Relaxed point defects in ZrAl5Ni2 (I4/mmm)

Each is one defect in a periodic cell, named by the atoms that it adds and removes. Nearby atoms may have rearranged, and its site needn't be the most stable one. Unless it was free, the lattice is the bulk crystal's, which may come from another functional.

One interstitial H atom (Al10HNi4Zr2), relaxed in r2SCAN with the lattice free:
17
Lattice="-4.0256 4.0256 0 -6.0385 6.0384 -7.2188 -16.1042 8.0496 -14.4376" pbc="T T T"
Ni -22.141 14.096 -18.199
Ni -20.129 12.084 -17.885
Al -18.125 12.084 -16.578
Al -20.129 14.087 -16.578
Al -18.116 10.071 -14.493
Zr -16.103 8.058 -14.427
Al -14.088 8.023 -12.288
Al -16.138 10.073 -12.288
H -14.089 10.072 -12.174
Ni -12.076 8.059 -10.971
Ni -14.089 10.072 -10.646
Al -10.063 8.069 -9.359
Al -12.067 10.072 -9.359
Al -12.076 8.059 -7.278
Zr -10.064 6.046 -7.21
Al -6.002 4.032 -5.069
Al -8.052 6.082 -5.069
